Relaxed structures from a DFT study of Al on Ti's site in a stack of orthorhombic Hf0.5Zr0.5O2 between TiN(111) electrodes

They can include metastable forms and reference structures, such as a clean host or a free molecule. Learned potentials proposed many of the starting structures, and made any amorphous part.

A periodic cell (AlHf36N60O144Ti79Zr36, net moment 1.7 μB), relaxed in r2SCAN:
356
Lattice="15.1531 0 0 0 10.5307 0 -2.4378 1.1262 24.9902" pbc="T T T"
Ti 8.757 0.137 0.002
Ti 11.784 0.074 0.002
Ti 1.111 2.736 0.044
Ti 4.096 2.832 0.027
Ti 10.167 2.753 0.018
Ti 1.103 8.011 0.048
Ti 4.111 8.1 0.018
Ti 10.245 8.075 -0.001
Ti 2.681 0.157 0.085
Ti 2.67 5.418 0.077
N 10.226 6.284 0.996
N 1.124 1.009 1.146
N 10.258 1.005 1.088
N 13.267 1.032 1.096
N 4.162 1.068 1.13
N 7.194 1.073 1.053
N 2.606 3.66 1.143
N 5.656 3.709 1.078
N 8.701 3.685 1.06
N 11.733 3.65 1.062
N 14.753 3.654 1.097
N 1.129 6.277 1.139
N 4.154 6.33 1.128
N 7.18 6.333 1.067
N 13.249 6.284 1.069
N 2.61 8.927 1.149
N 8.701 8.928 1.071
N 11.753 8.907 1.095
N 14.765 8.93 1.124
N 5.662 8.97 1.101
Ti 10.228 4.572 2.245
Ti 8.696 7.176 2.227
Ti 5.666 1.933 2.27
Ti 8.7 1.923 2.269
Ti 11.75 1.911 2.269
Ti 14.751 1.906 2.33
Ti 1.12 4.549 2.329
Ti 7.193 4.54 2.264
Ti 13.253 4.517 2.275
Ti 4.153 4.557 2.317
Ti 2.631 7.195 2.345
Ti 5.668 7.208 2.269
Ti 11.736 7.178 2.26
Ti 14.761 7.163 2.315
Ti 1.111 9.815 2.335
Ti 4.164 9.826 2.323
Ti 7.19 9.816 2.268
Ti 10.225 9.818 2.306
Ti 13.259 9.773 2.313
Ti 2.636 1.933 2.35
N 5.677 0.183 3.521
N 8.714 0.161 3.509
N 7.189 2.8 3.496
N 10.22 2.791 3.509
N 13.247 2.788 3.543
N 5.675 5.442 3.517
N 8.717 5.432 3.49
N 11.733 5.419 3.495
N 10.229 8.046 3.512
N 7.2 8.066 3.503
N 11.741 10.683 3.533
N 1.119 2.783 3.573
N 4.151 2.797 3.563
N 2.633 5.419 3.575
N 14.756 5.414 3.555
N 1.111 8.057 3.58
N 4.15 8.057 3.555
N 13.237 8.053 3.551
N 2.629 10.684 3.578
N 14.753 10.689 3.579
Ti 7.221 1.034 4.721
Ti 8.702 3.682 4.718
Ti 11.713 3.654 4.742
Ti 7.213 6.309 4.714
Ti 10.21 6.327 4.736
Ti 13.231 6.304 4.708
Ti 8.718 8.916 4.734
Ti 4.149 1.028 4.795
Ti 13.213 1.022 4.8
Ti 10.223 1.051 4.761
Ti -0.374 3.652 4.786
Ti 2.631 3.684 4.83
Ti 5.657 3.656 4.75
Ti 1.134 6.294 4.836
Ti 4.145 6.29 4.803
Ti -0.4 8.935 4.812
Ti 2.654 8.939 4.825
Ti 5.669 8.937 4.76
Ti 11.717 8.944 4.815
Ti 1.124 1.023 4.859
N 5.721 1.929 5.94
N 8.713 1.897 5.925
N 7.207 4.563 5.878
N 5.682 7.192 5.931
N 8.719 7.164 5.941
N 10.203 9.794 5.94
N 7.2 9.857 5.918
N -0.419 1.908 6.009
N 2.656 1.885 6.021
N 11.732 1.935 5.957
N 1.129 4.544 5.993
N 4.175 4.526 6.001
N 10.259 4.559 5.964
N 13.177 4.606 5.978
N 2.643 7.149 6.005
N 11.72 7.133 5.965
N -0.437 7.174 5.987
N 1.094 9.815 6.029
N 4.173 9.798 5.963
N 13.186 9.835 6.02
Ti 7.247 2.858 7.018
Ti 5.77 5.417 7.003
Ti 7.21 8.096 7
Ti 5.656 10.725 7.025
Ti 1.097 2.821 7.147
Ti 4.232 2.771 7.145
Ti 10.213 2.755 7.056
Ti 13.231 2.847 7.095
Ti -0.414 5.412 7.067
Ti 8.683 5.404 7.062
Al 11.748 5.479 7.084
Ti 10.207 8.043 7.137
Ti 1.084 8.066 7.144
Ti 4.206 8.082 7.125
Ti 13.21 8.069 7.11
Ti 8.73 10.655 7.076
Ti 11.634 10.755 7.114
Ti 2.67 5.357 7.188
Ti 2.694 10.599 7.187
Ti -0.508 10.698 7.158
O 5.824 8.998 8.133
O 5.867 3.669 8.199
O 11.634 3.933 8.172
O 7.131 6.336 8.177
O 1.254 1.105 8.336
O -0.569 3.583 8.41
O 8.741 3.627 8.417
O 1.136 6.381 8.367
O 4.247 0.933 8.487
O 9.964 1.053 8.513
O -0.582 8.734 8.458
O 8.658 8.865 8.457
Zr 2.688 2.278 9.543
Zr 0.725 4.728 9.59
Zr 2.606 7.559 9.576
Zr 10.443 9.729 9.583
Zr 0.687 10.011 9.58
Zr 8.079 1.852 9.731
Zr 10.318 4.48 9.669
Zr 13.17 1.605 9.841
Zr 4.939 4.462 9.822
Zr 13.072 7.141 9.819
Zr 8.107 7.155 9.753
Zr 4.836 9.658 9.79
O 6.655 0.62 10.617
O 11.713 3.143 10.696
O 6.652 3.193 10.731
O 11.734 5.787 10.728
O 6.669 5.877 10.731
O 6.561 8.497 10.725
O 11.716 0.528 10.843
O 11.704 8.479 10.776
O 1.768 0.743 11.001
O 1.404 3.298 10.981
O -0.817 5.587 11.024
O 1.766 5.995 11.036
O 1.303 8.567 11.02
O 9.166 0.531 11.091
O 4.017 2.937 11.144
O 9.207 3.177 11.093
O 9.197 5.775 11.056
O -0.805 10.795 11.124
O 9.148 8.395 11.224
O 3.927 8.172 11.264
O -1.09 2.813 11.376
O 13.983 8.076 11.504
O 4.393 5.443 11.641
O 4.369 10.723 11.588
Hf 7.721 9.763 11.949
Hf 5.521 1.818 12.004
Hf 10.584 1.84 12.039
Hf 12.905 4.398 11.985
Hf 7.718 4.501 11.983
Hf 5.503 7.11 12.026
Hf 10.591 7.105 12.045
Hf 12.883 9.692 12.109
Hf 0.487 1.815 12.208
Hf 2.715 4.47 12.177
Hf 0.456 7.069 12.215
Hf 2.692 9.717 12.154
O 6.88 0.683 13.245
O 11.881 0.64 13.332
O 6.454 3.316 13.262
O 11.519 3.276 13.277
O 6.882 5.947 13.288
O 11.899 5.887 13.262
O 11.492 8.533 13.32
O 6.452 8.582 13.271
O 1.432 3.183 13.474
O 1.76 5.812 13.503
O 1.409 8.452 13.493
O 1.766 11.088 13.49
O 8.852 4.004 13.735
O 9.514 1.381 13.795
O -1.248 3.975 13.823
O 9.521 6.633 13.776
O 8.82 9.291 13.785
O -0.62 1.292 13.908
O 4.525 1.423 13.905
O 3.773 3.966 13.937
O -0.616 6.555 13.939
O 4.52 6.693 13.943
O 3.761 9.245 13.943
O -1.28 9.257 13.924
Zr 12.884 2.222 14.622
Zr 7.831 2.252 14.568
Zr 5.449 4.887 14.574
Zr 10.509 4.851 14.576
Zr 7.833 7.522 14.568
Zr 12.889 7.483 14.635
Zr 5.443 10.143 14.563
Zr 10.478 10.12 14.612
Zr 2.834 2.181 14.732
Zr 2.817 7.455 14.736
Zr 0.382 4.801 14.756
Zr 0.401 10.081 14.759
O 6.481 3.504 15.85
O 6.857 0.857 15.855
O 11.872 0.864 15.905
O 11.517 3.493 15.87
O 6.862 6.123 15.869
O 11.869 6.118 15.873
O 6.468 8.764 15.855
O 11.508 8.757 15.89
O 1.758 0.87 16.013
O 1.426 3.492 16.035
O 1.758 6.136 16.021
O 1.415 8.761 16.047
O 8.872 2.831 16.342
O 8.867 8.095 16.346
O -1.227 2.82 16.394
O 4.436 5.44 16.373
O 9.49 5.443 16.361
O -1.249 8.066 16.436
O 4.432 10.712 16.363
O 9.481 10.716 16.388
O 3.823 2.82 16.457
O -0.632 5.446 16.49
O 3.814 8.089 16.462
O -0.631 10.717 16.494
Hf 5.501 1.904 17.109
Hf 10.507 1.91 17.145
Hf 7.828 4.535 17.131
Hf 5.494 7.169 17.104
Hf 10.511 7.174 17.127
Hf 7.812 9.801 17.132
Hf 12.854 4.527 17.168
Hf 2.797 4.551 17.224
Hf 2.801 9.813 17.226
Hf 12.851 9.797 17.175
Hf 0.412 1.905 17.264
Hf 0.411 7.168 17.274
O 6.498 3.241 18.406
O 11.502 3.274 18.434
O 6.823 5.885 18.434
O 11.852 5.906 18.433
O 6.481 8.512 18.422
O 11.494 8.532 18.44
O 6.82 11.152 18.444
O 1.736 5.822 18.529
O 1.739 11.094 18.52
O 11.845 11.165 18.459
O 1.432 3.196 18.591
O 1.435 8.462 18.598
O 4.434 1.355 18.792
O 4.429 6.623 18.782
O 9.468 1.393 18.888
O -1.269 3.986 18.91
O 3.821 3.967 18.925
O 8.834 4.001 18.922
O 9.466 6.637 18.86
O 3.819 9.24 18.934
O -1.272 9.26 18.921
O 8.827 9.272 18.893
O -0.63 1.356 19.009
O -0.628 6.619 19.018
Zr 7.827 2.232 19.745
Zr 12.858 2.249 19.725
Zr 5.446 4.874 19.67
Zr 10.477 4.897 19.695
Zr 7.83 7.48 19.704
Zr 12.854 7.521 19.721
Zr 5.435 10.152 19.691
Zr 10.46 10.151 19.712
Zr 2.871 2.169 19.777
Zr 0.373 4.815 19.798
Zr 2.883 7.433 19.785
Zr 0.378 10.082 19.79
O 1.692 0.955 21.041
O 6.425 3.552 21
O 11.407 3.546 21.06
O 4.192 5.78 21.115
O 1.698 6.218 21.059
O 6.761 6.153 21.1
O 11.874 6.175 21.055
O 6.418 8.79 21.063
O 11.434 8.821 21.061
O 4.176 11.042 21.134
O 6.732 11.431 21.106
O 11.896 11.448 21.088
O 1.403 3.594 21.242
O 1.393 8.857 21.242
O 8.915 8.202 21.331
O -1.266 2.978 21.407
O 3.864 3.092 21.424
O 9.396 5.622 21.376
O -1.261 8.241 21.41
O 3.857 8.341 21.435
O 9.413 10.911 21.371
O 8.84 2.927 21.476
O -0.725 5.523 21.492
O -0.711 10.79 21.493
Hf 7.885 9.801 22.122
Hf 0.275 1.941 22.177
Hf 5.324 2.001 22.223
Hf 7.87 4.619 22.17
Hf 2.846 4.737 22.234
Hf 0.265 7.193 22.189
Hf 5.343 7.229 22.221
Hf 2.826 9.968 22.223
Hf 10.482 2.01 22.27
Hf 12.782 4.641 22.281
Hf 10.461 7.257 22.274
Hf 12.804 9.895 22.267
O 12.212 3.031 23.625
O 11.094 5.644 23.581
O 4.617 5.677 23.611
O 12.239 8.306 23.631
O 10.994 10.936 23.62
O 4.753 11.054 23.646
O 6.362 3.044 23.661
O 1.64 5.743 23.675
O 1.634 11.021 23.66
O 7.785 10.992 23.773
O 0.219 3.045 23.857
O 0.229 8.32 23.86
Ti 10.797 3.918 24.919
Ti 4.736 4.001 24.915
Ti 9.328 6.495 24.911
Ti 6.207 6.567 24.925
Ti 10.853 9.196 24.936
Ti 4.695 9.274 24.918
Ti 3.224 1.292 24.983
Ti 12.336 1.29 24.969
Ti 3.24 6.588 24.967
Ti 12.355 6.558 24.951

A periodic cell (Hf36N60O144Ti80Zr36, net moment 0.3 μB), relaxed in r2SCAN:
356
Lattice="15.1531 0 0 0 10.5307 0 -2.4378 1.1262 24.9902" pbc="T T T"
Ti 8.778 0.145 0.001
Ti 1.133 2.745 0.034
Ti 4.113 2.838 0.025
Ti 10.182 2.762 0.019
Ti 1.13 8.015 0.038
Ti 4.132 8.11 0.012
Ti 2.698 0.166 0.075
Ti 2.702 5.418 0.068
N 10.245 6.287 0.989
N 1.149 1.019 1.135
N 10.278 1.016 1.084
N 13.286 1.043 1.087
N 4.188 1.071 1.123
N 7.209 1.075 1.054
N 11.753 3.64 1.062
N 2.629 3.666 1.143
N 5.682 3.711 1.078
N 8.719 3.683 1.067
N 14.77 3.662 1.089
N 1.15 6.282 1.13
N 4.176 6.331 1.119
N 7.205 6.336 1.065
N 13.269 6.284 1.058
N 2.637 8.933 1.138
N 8.715 8.934 1.06
N 11.771 8.906 1.083
N 14.791 8.938 1.104
N 5.686 8.97 1.097
Ti 10.257 4.568 2.242
Ti 8.726 7.189 2.236
Ti 2.659 1.94 2.34
Ti 5.688 1.944 2.273
Ti 8.711 1.917 2.262
Ti 11.76 1.913 2.282
Ti 14.782 1.911 2.3
Ti 1.143 4.539 2.323
Ti 7.217 4.542 2.272
Ti 13.267 4.513 2.278
Ti 4.177 4.564 2.323
Ti 2.663 7.199 2.331
Ti 5.688 7.208 2.252
Ti 11.764 7.183 2.274
Ti 14.769 7.178 2.305
Ti 1.145 9.824 2.312
Ti 4.186 9.829 2.316
Ti 7.207 9.816 2.271
Ti 10.228 9.823 2.288
Ti 13.287 9.784 2.285
N 5.693 0.186 3.52
N 8.74 0.171 3.509
N 11.765 0.175 3.519
N 14.784 0.172 3.546
N 7.214 2.801 3.505
N 10.251 2.791 3.514
N 13.268 2.797 3.54
N 5.691 5.441 3.516
N 8.731 5.42 3.491
N 11.753 5.427 3.499
N 14.78 5.417 3.539
N 10.252 8.042 3.499
N 7.219 8.064 3.499
N 13.252 8.05 3.526
N 2.658 0.164 3.564
N 1.135 2.795 3.572
N 4.166 2.798 3.56
N 2.662 5.419 3.566
N 1.145 8.059 3.55
N 4.176 8.057 3.551
Ti 7.232 1.016 4.716
Ti 8.752 3.66 4.722
Ti 7.217 6.299 4.712
Ti 10.182 6.276 4.679
Ti 13.291 6.258 4.668
Ti 8.765 8.927 4.729
Ti 11.728 9.009 4.67
Ti 1.155 1.04 4.819
Ti 4.173 1.033 4.792
Ti 10.258 1.047 4.786
Ti 13.258 1.05 4.781
Ti 5.676 3.649 4.763
Ti -0.38 3.673 4.803
Ti 2.664 3.692 4.838
Ti 11.757 3.706 4.787
Ti 1.181 6.302 4.801
Ti 4.173 6.287 4.804
Ti -0.377 8.928 4.753
Ti 5.705 8.935 4.754
Ti 2.664 8.956 4.818
N 5.734 1.927 5.946
N 8.752 1.907 5.947
N 10.248 4.518 5.929
N 7.236 4.561 5.888
N -0.389 7.209 5.921
N 5.707 7.188 5.94
N 8.733 7.161 5.913
N 7.218 9.847 5.904
N 13.243 9.85 5.913
N -0.404 1.922 6.006
N 2.655 1.889 6.026
N 11.77 1.916 6.002
N 4.186 4.527 6.006
N 1.133 4.564 5.985
N 13.247 4.586 6.017
N 2.668 7.144 5.997
N 1.138 9.809 5.969
N 4.197 9.799 5.959
N 10.245 9.798 5.951
Ti 7.26 2.847 7.024
Ti 5.762 5.401 7.011
Ti 8.765 5.392 7.043
Ti -0.401 5.538 7.014
Ti 7.232 8.099 6.986
Ti 13.235 8.172 7.028
Ti 5.673 10.721 7.031
Ti 8.723 10.669 7.039
Ti 10.275 2.773 7.139
Ti 13.249 2.819 7.127
Ti 11.671 5.451 7.082
Ti 10.242 8.031 7.125
Ti 1.094 8.07 7.119
Ti 4.222 8.074 7.114
Ti 11.759 10.602 7.101
Ti -0.386 10.665 7.065
Ti 1.083 2.802 7.163
Ti 4.231 2.772 7.151
Ti 2.658 5.337 7.208
Ti 2.702 10.573 7.195
O 5.853 8.991 8.14
O 5.875 3.662 8.207
O 7.213 6.336 8.152
O 1.216 1.061 8.333
O 8.753 3.622 8.448
O 1.103 6.385 8.352
O -0.563 8.789 8.377
N 11.79 8.868 8.362
O 4.25 0.926 8.491
O 10.024 6.295 8.479
O 8.722 8.807 8.454
O 9.85 0.961 8.561
O -0.65 3.045 8.837
Zr 2.65 2.264 9.541
Zr 10.477 4.507 9.596
Zr 0.541 4.727 9.582
Zr 12.83 7.423 9.636
Zr 2.603 7.517 9.554
Zr 0.683 9.985 9.584
Zr 8.091 1.861 9.746
Zr 10.344 9.727 9.668
Zr 4.936 4.428 9.837
Zr 8.056 7.103 9.808
Zr 4.83 9.654 9.774
Zr 13.172 1.86 9.895
O 6.656 0.599 10.618
O 6.637 3.177 10.744
O 11.755 3.28 10.743
O 6.624 5.835 10.705
O 6.582 8.433 10.717
O 11.71 0.595 10.796
O 11.71 5.938 10.796
O 1.336 3.274 10.937
O 1.772 0.719 10.995
O 1.722 5.983 10.976
O 1.312 8.556 10.996
O 11.574 8.569 10.973
O 3.982 2.921 11.14
O 9.206 3.143 11.121
O 9.147 5.795 11.1
O -0.81 10.854 11.085
O 9.158 0.515 11.151
O -0.749 5.488 11.234
O 3.924 8.17 11.234
O 9.123 8.397 11.158
O 13.95 8.102 11.344
O 4.338 5.444 11.615
O 4.371 10.701 11.586
O 13.956 2.791 11.659
Hf 5.504 1.808 12.006
Hf 7.736 4.474 11.986
Hf 5.469 7.082 12.03
Hf 7.696 9.754 11.966
Hf 10.576 1.858 12.063
Hf 2.648 4.471 12.139
Hf 12.881 4.498 12.093
Hf 10.561 7.118 12.121
Hf 12.89 9.73 12.107
Hf 0.469 1.799 12.213
Hf 0.391 7.067 12.159
Hf 2.682 9.709 12.151
O 11.876 0.637 13.332
O 6.858 0.673 13.251
O 6.433 3.301 13.267
O 11.471 3.278 13.325
O 6.857 5.934 13.271
O 11.848 5.897 13.341
O 6.423 8.577 13.264
O 11.502 8.53 13.415
O 1.391 3.209 13.455
O 1.739 5.837 13.462
O 1.39 8.462 13.47
O 1.762 11.098 13.483
O 9.504 1.367 13.806
O 8.821 3.998 13.759
O 9.48 6.619 13.835
O 8.819 9.268 13.754
O 4.501 1.418 13.906
O 3.739 3.972 13.908
O -0.638 6.585 13.927
O 4.501 6.683 13.932
O -1.26 9.249 13.877
O 3.744 9.239 13.937
O -0.608 1.294 13.96
O -1.33 4.032 13.982
Zr 7.816 2.243 14.574
Zr 12.877 2.229 14.63
Zr 10.475 4.835 14.629
Zr 5.423 4.868 14.566
Zr 7.797 7.516 14.577
Zr 5.42 10.142 14.568
Zr 10.475 10.111 14.621
Zr 2.804 2.194 14.714
Zr 0.375 4.83 14.747
Zr 2.787 7.455 14.71
Zr 12.878 7.489 14.68
Zr 0.397 10.076 14.753
O 6.839 0.852 15.858
O 11.858 0.861 15.907
O 6.459 3.495 15.85
O 11.494 3.485 15.905
O 6.84 6.114 15.865
O 11.849 6.121 15.912
O 6.451 8.762 15.853
O 11.496 8.767 15.938
O 1.755 0.864 16.007
O 1.399 3.489 16.019
O 1.746 6.131 16.003
O 1.405 8.75 16.038
O 8.855 2.829 16.347
O 8.848 8.093 16.35
O 3.803 2.816 16.442
O 4.42 5.43 16.37
O 9.473 5.438 16.407
O -1.255 8.076 16.448
O 3.797 8.081 16.45
O 4.424 10.702 16.371
O 9.463 10.715 16.391
O -1.266 2.794 16.454
O -0.639 5.453 16.503
O -0.632 10.699 16.504
Hf 5.48 1.901 17.106
Hf 7.802 4.526 17.139
Hf 5.47 7.165 17.1
Hf 7.798 9.798 17.136
Hf 10.496 1.908 17.15
Hf 2.778 4.543 17.214
Hf 12.846 4.527 17.177
Hf 10.493 7.18 17.152
Hf 2.786 9.808 17.221
Hf 12.843 9.807 17.196
Hf 0.398 1.897 17.258
Hf 0.406 7.167 17.274
O 6.478 3.239 18.405
O 6.808 5.884 18.436
O 6.463 8.511 18.419
O 6.806 11.152 18.445
O 11.482 3.275 18.454
O 1.728 5.826 18.518
O 11.84 5.905 18.454
O 11.482 8.533 18.467
O 1.731 11.095 18.517
O 11.83 11.17 18.464
O 1.417 3.199 18.58
O 1.424 8.466 18.592
O 4.42 1.356 18.794
O 4.417 6.623 18.783
O 9.454 1.389 18.895
O -1.288 3.998 18.93
O 3.805 3.967 18.917
O 8.811 3.999 18.932
O 9.454 6.64 18.887
O 3.806 9.239 18.931
O -1.288 9.263 18.938
O 8.812 9.27 18.897
O -0.637 1.357 19.015
O -0.632 6.627 19.022
Zr 7.812 2.23 19.742
Zr 12.849 2.253 19.726
Zr 5.43 4.871 19.67
Zr 10.461 4.893 19.703
Zr 7.807 7.481 19.707
Zr 12.844 7.516 19.731
Zr 10.449 10.147 19.716
Zr 5.422 10.151 19.69
Zr 2.853 2.171 19.77
Zr 0.364 4.819 19.792
Zr 2.87 7.434 19.78
Zr 0.368 10.085 19.788
O 1.683 0.954 21.04
O 6.411 3.549 20.997
O 11.397 3.546 21.072
O 4.18 5.778 21.116
O 6.75 6.149 21.105
O 1.688 6.216 21.052
O 11.863 6.175 21.066
O 6.406 8.788 21.06
O 11.42 8.819 21.077
O 4.17 11.039 21.14
O 6.723 11.429 21.108
O 11.888 11.446 21.083
O 1.397 3.593 21.23
O 1.387 8.854 21.234
O 8.898 8.199 21.335
O -1.275 2.977 21.412
O 3.856 3.088 21.415
O 9.386 5.612 21.395
O -1.27 8.239 21.417
O 3.849 8.337 21.43
O 9.407 10.905 21.377
O 8.827 2.919 21.476
O -0.732 5.523 21.49
O -0.717 10.787 21.495
Hf 7.873 9.802 22.121
Hf 0.265 1.94 22.173
Hf 5.317 2.005 22.223
Hf 7.855 4.606 22.175
Hf 2.837 4.729 22.225
Hf 0.258 7.194 22.183
Hf 5.332 7.229 22.223
Hf 2.816 9.964 22.214
Hf 10.47 2.004 22.262
Hf 12.778 4.643 22.28
Hf 10.447 7.255 22.271
Hf 12.795 9.897 22.269
O 12.229 3.037 23.63
O 4.648 5.677 23.608
O 11.093 5.651 23.589
O 12.256 8.305 23.634
O 11.009 10.934 23.611
O 4.779 11.055 23.649
O 6.383 3.05 23.653
O 1.656 5.744 23.669
O 1.653 11.025 23.659
O 0.244 3.054 23.849
O 7.798 10.992 23.773
O 0.25 8.322 23.854
Ti 10.815 3.929 24.916
Ti 4.759 4.006 24.91
Ti 9.345 6.496 24.918
Ti 6.22 6.563 24.926
Ti 12.381 6.56 24.946
Ti 10.866 9.196 24.922
Ti 4.716 9.275 24.913
Ti 9.368 1.206 24.981
Ti 3.254 1.295 24.981
Ti 12.358 1.297 24.954
Ti 3.256 6.582 24.966
Ti 7.827 9.201 24.986
